Relaxed structures: R-3m YOF(0001) on Fm-3m CeO2(111)

1 cell of YOF(0001) on 1 of CeO2(111), with [2-1-10] along [10-1]; the film is strained by +1.3% and +1.3% in the plane and −1.1% along its normal. The learned potential PET-MAD placed the film on the substrate, for up to three pairs of terminations. DFT then relaxed up to 6 Å on each side of the interface, with the rest of the substrate held and the rest of the film rigid, and the same atoms of each slab alone.

The interface (6 Ce, 6 F, 18 O and 6 Y atoms), relaxed in r2SCAN+rVV10:
36
Lattice="3.8341 0 0 -1.917 3.3204 0 0 0 50.4" pbc="T T F"
O 0.004 0.002 7.233
Ce 1.919 1.106 7.988
O 0.002 2.215 8.787
O 1.918 1.107 10.307
Ce -0.002 2.216 11.103
O 0 0 11.878
O 0 2.214 13.44
Ce 0 0 14.223
O 1.917 1.107 15.005
O 0 0 16.571
Ce 1.917 1.107 17.353
O 0 2.214 18.136
O 1.917 1.106 19.695
Ce 0 2.214 20.478
O 1.917 3.32 21.26
O -0.001 2.213 22.814
Ce 1.916 3.32 23.598
O 1.917 1.106 24.404
F 1.916 3.319 25.976
Y 1.916 1.105 26.921
O -0.001 2.212 27.455
O 1.916 1.105 29.174
Y -0.001 2.212 29.711
F 1.916 3.319 30.734
F 0 2.213 32.095
Y 1.917 3.319 33.123
O 1.917 1.106 33.662
O 1.917 3.319 35.378
Y 1.917 1.106 35.917
F 0 2.213 36.944
F 1.917 1.106 38.306
Y -0.001 2.212 39.344
O 0 0 39.892
O 0.001 2.214 41.573
Y -1.916 3.319 42.128
F 1.915 1.11 43.162

The strained slab of R-3m YOF(0001) alone (6 F, 6 O and 6 Y atoms), relaxed in r2SCAN+rVV10:
18
Lattice="3.8341 0 0 -1.917 3.3204 0 0 0 30.72" pbc="T T F"
F 0 0 6.732
Y 1.916 1.105 7.768
O 0 2.213 8.317
O 1.916 1.106 9.999
Y -0.001 2.212 10.547
F 3.833 0 11.575
F 0 2.213 12.945
Y 1.917 3.32 13.973
O 1.917 1.106 14.512
O 1.917 3.32 16.228
Y 1.917 1.106 16.767
F 0 2.213 17.795
F 1.917 1.106 19.156
Y -0.001 2.212 20.195
O 0 0 20.742
O 0.001 2.214 22.423
Y -1.916 3.319 22.978
F 1.915 1.11 24.012
